Relaxed structures: P63/mmc Ti2AlN(10-10) on P42/mnm SnO2(100)

2 cells of Ti2AlN(10-10) on 5 of SnO2(100), with [1-210] along [01-1]; the film is strained by −1.5% and −4.5% in the plane and +1.6% along its normal. The learned potential PET-MAD placed the film on the substrate, for up to three pairs of terminations. DFT then relaxed up to 6 Å on each side of the interface, with the rest of the substrate held and the rest of the film rigid, and the same atoms of each slab alone.

The interface (20 Al, 20 N, 80 O, 40 Sn and 40 Ti atoms), relaxed in r2SCAN+rVV10:
200
Lattice="3.2048 4.7519 0 -9.6145 9.5039 0 0 0 48" pbc="T T F"
O -0.001 1.725 7.386
O -6.41 6.477 7.386
O -3.206 6.477 7.386
O -0.001 6.477 7.386
O -6.41 11.229 7.386
Sn -1.603 2.321 8.42
Sn -4.808 7.073 8.42
Sn -1.604 7.073 8.42
Sn -8.013 11.825 8.42
Sn -4.808 11.825 8.42
O -3.205 3.425 9.279
O 0 3.425 9.279
O -6.41 8.177 9.279
O -3.205 8.177 9.279
O -6.41 12.929 9.279
O -4.809 5.725 9.937
O -1.604 5.725 9.937
O 1.601 5.725 9.937
O -8.013 10.477 9.937
O -4.809 10.477 9.937
Sn -0.001 0.005 10.822
Sn -3.206 4.757 10.822
Sn -0.001 4.757 10.822
Sn -6.411 9.509 10.822
Sn -3.206 9.509 10.822
O -1.604 3.822 11.73
O 1.601 3.822 11.73
O -8.013 8.574 11.73
O -4.809 8.574 11.73
O -1.604 8.574 11.73
O 0 1.451 12.281
O -3.205 6.203 12.281
O 0 6.203 12.281
O -6.41 10.955 12.281
O -3.205 10.955 12.281
Sn -1.602 2.376 13.194
Sn 1.602 2.376 13.194
Sn -4.807 7.128 13.194
Sn -1.602 7.128 13.194
Sn -4.807 11.88 13.194
O -3.205 3.3 14.117
O 0 3.3 14.117
O -6.41 8.052 14.117
O -3.205 8.052 14.117
O -6.41 12.803 14.117
O -4.807 5.676 14.646
O -1.602 5.676 14.646
O 1.602 5.676 14.646
O -8.012 10.427 14.646
O -4.807 10.427 14.646
Sn 0 0 15.57
Sn -3.205 4.752 15.57
Sn 0 4.752 15.57
Sn -6.41 9.504 15.57
Sn -3.205 9.504 15.57
O -1.602 3.828 16.493
O 1.602 3.828 16.493
O -8.012 8.58 16.493
O -4.807 8.58 16.493
O -1.602 8.58 16.493
O 0 1.452 17.022
O -3.205 6.204 17.022
O 0 6.204 17.022
O -6.41 10.956 17.022
O -3.205 10.956 17.022
Sn -1.602 2.376 17.946
Sn 1.602 2.376 17.946
Sn -4.807 7.128 17.946
Sn -1.602 7.128 17.946
Sn -4.807 11.88 17.946
O -3.205 3.3 18.869
O 0 3.3 18.869
O -6.41 8.052 18.869
O -3.205 8.052 18.869
O -6.41 12.803 18.869
O -4.807 5.676 19.398
O -1.602 5.676 19.398
O 1.602 5.676 19.398
O -8.012 10.427 19.398
O -4.807 10.427 19.398
Sn 0 0 20.322
Sn -3.205 4.752 20.322
Sn 0 4.752 20.322
Sn -6.41 9.504 20.322
Sn -3.205 9.504 20.322
O 1.595 3.849 21.264
O -1.597 3.851 21.276
O -8.006 8.594 21.286
O -4.813 8.582 21.281
O -1.602 8.605 21.277
O -0.011 1.43 21.834
O -3.227 6.208 21.761
O 0.027 6.225 21.776
O -3.215 10.921 21.807
O -6.395 10.98 21.761
Sn -1.613 2.407 22.716
Sn -4.825 7.07 22.694
Sn -1.6 7.134 22.665
Sn -7.992 11.893 22.666
Sn -4.809 11.857 22.717
O 0.023 3.249 23.697
O -3.225 3.268 23.724
O -6.394 7.993 23.677
O -3.242 7.961 23.657
O -6.404 12.83 23.651
O -1.661 5.597 23.952
O -7.857 10.467 24.124
O 1.596 5.7 24.248
O -4.799 10.457 24.241
O -4.906 5.668 24.328
Sn -9.5 9.626 24.942
Sn -0.151 4.819 25.014
Sn -3.252 9.31 25.135
Sn -6.356 9.386 25.12
Sn -3.244 4.793 25.192
O -1.708 8.301 26.098
O -8.028 8.806 26.147
O -4.814 8.856 26.306
O 0.428 1.643 26.521
O 2.116 4.061 26.524
Al -0.962 2.493 27.266
Al 0.853 4.982 27.547
Ti -0.615 7.486 27.461
Ti -1.864 4.885 27.73
Ti -9.135 9.512 27.84
Ti -7.641 11.925 27.838
N -3.656 4.338 28.613
N -2.081 6.721 28.582
N -7.393 10.096 28.634
N -5.823 12.436 28.635
Ti -3.714 6.087 29.524
Ti -7.342 8.319 29.539
Ti -5.741 10.699 29.537
Al 0.034 3.606 29.581
Ti -2.121 8.463 29.563
Al 1.737 6.044 29.713
Ti -2.594 3.631 30.319
Ti -0.965 6.014 30.324
Ti -8.464 10.778 30.374
Ti -6.895 13.154 30.355
Al -3.123 10.771 30.538
Al -4.726 8.388 30.554
N -2.732 5.438 31.221
N -1.137 7.811 31.239
N -8.305 8.952 31.253
N -6.702 11.337 31.253
Al -0.71 2.458 32.106
Al 0.876 4.813 32.095
Ti -4.482 4.863 32.155
Ti -2.881 7.233 32.157
Ti -6.558 9.53 32.164
Ti -4.956 11.909 32.159
Ti -1.751 4.791 32.961
Ti -0.148 7.166 32.963
Ti -9.301 9.609 32.965
Ti -7.69 11.981 32.979
Al -5.52 7.194 33.073
Al -3.917 9.572 33.069
N -3.518 4.229 33.869
N -1.916 6.604 33.869
N -7.525 10.167 33.869
N -5.922 12.543 33.869
Al 0.089 3.636 34.714
Al 1.691 6.012 34.714
Ti -7.352 8.357 34.749
Ti -5.75 10.733 34.749
Ti -3.689 6.031 34.751
Ti -2.087 8.407 34.751
Ti -2.551 3.588 35.58
Ti -0.948 5.964 35.58
Ti -8.491 10.803 35.578
Ti -6.889 13.179 35.578
Al -4.718 8.385 35.654
Al -3.115 10.761 35.654
N -2.7 5.391 36.481
N -1.097 7.767 36.481
N -8.343 9.002 36.48
N -6.741 11.378 36.48
Al -0.71 2.449 37.234
Al 0.892 4.825 37.234
Ti -4.464 4.827 37.356
Ti -2.861 7.203 37.356
Ti -6.576 9.563 37.352
Ti -4.973 11.939 37.352
Ti -1.733 4.749 38.206
Ti -0.131 7.125 38.206
Al -5.517 7.197 38.204
Ti -9.306 9.642 38.206
Al -3.915 9.573 38.204
Ti -7.704 12.018 38.206
N -3.436 4.148 39.153
N -1.834 6.524 39.153
N -7.601 10.242 39.156
N -5.999 12.618 39.156
Ti -3.624 5.985 39.845
Ti -7.41 8.401 39.84
Ti -2.022 8.361 39.845
Ti -5.808 10.777 39.84
Al -4.718 8.384 40.634
Al -3.115 10.761 40.634

The strained slab of P63/mmc Ti2AlN(10-10) alone (20 Al, 20 N and 40 Ti atoms), relaxed in r2SCAN+rVV10:
80
Lattice="3.2048 4.7519 0 -9.6145 9.5039 0 0 0 26.88" pbc="T T F"
Al -0.719 2.42 6.572
Al 0.883 4.796 6.572
Ti -1.799 4.802 7.449
Ti -0.197 7.178 7.449
Ti -9.253 9.54 7.449
Ti -7.651 11.916 7.449
N -3.617 4.282 8.131
N -2.014 6.658 8.131
N -7.436 10.061 8.131
N -5.833 12.437 8.131
Al 0.082 3.607 9.049
Al 1.685 5.983 9.049
Ti -3.682 6.035 9.099
Ti -7.37 8.308 9.099
Ti -2.079 8.41 9.099
Ti -5.768 10.684 9.099
Ti -2.566 3.587 9.941
Ti -0.964 5.963 9.941
Ti -8.486 10.755 9.941
Ti -6.884 13.131 9.941
Al -4.725 8.359 10.076
Al -3.123 10.735 10.076
N -2.739 5.407 10.82
N -1.136 7.783 10.82
N -8.314 8.935 10.82
N -6.712 11.311 10.82
Al -0.719 2.42 11.614
Al 0.883 4.796 11.614
Ti -4.49 4.836 11.722
Ti -2.888 7.212 11.722
Ti -6.562 9.507 11.722
Ti -4.96 11.883 11.722
Ti -1.756 4.762 12.54
Ti -0.153 7.138 12.54
Ti -9.297 9.581 12.54
Ti -7.695 11.957 12.54
Al -5.526 7.171 12.63
Al -3.923 9.547 12.63
N -3.524 4.203 13.439
N -1.921 6.579 13.439
N -7.53 10.141 13.439
N -5.928 12.517 13.439
Al 0.083 3.61 14.284
Ti -3.695 6.006 14.321
Al 1.685 5.986 14.284
Ti -7.358 8.332 14.319
Ti -2.092 8.382 14.321
Ti -5.755 10.708 14.319
Ti -2.556 3.563 15.15
Ti -0.954 5.939 15.15
Ti -8.497 10.778 15.148
Ti -6.894 13.154 15.148
Al -4.723 8.359 15.224
Al -3.121 10.735 15.224
N -8.349 8.977 16.05
N -6.746 11.353 16.05
N -2.705 5.366 16.051
N -1.103 7.742 16.051
Al -0.716 2.424 16.804
Al 0.886 4.8 16.804
Ti -4.47 4.801 16.925
Ti -2.867 7.177 16.925
Ti -6.581 9.537 16.921
Ti -4.979 11.913 16.921
Ti -1.739 4.723 17.775
Ti -0.136 7.099 17.775
Al -5.523 7.171 17.774
Al -3.92 9.547 17.774
Ti -9.312 9.616 17.776
Ti -7.709 11.992 17.776
N -3.442 4.123 18.723
N -1.839 6.499 18.723
N -7.607 10.217 18.726
N -6.005 12.593 18.726
Ti -3.63 5.959 19.415
Ti -2.027 8.335 19.415
Ti -7.415 8.376 19.409
Ti -5.813 10.752 19.409
Al -4.723 8.359 20.203
Al -3.121 10.735 20.203
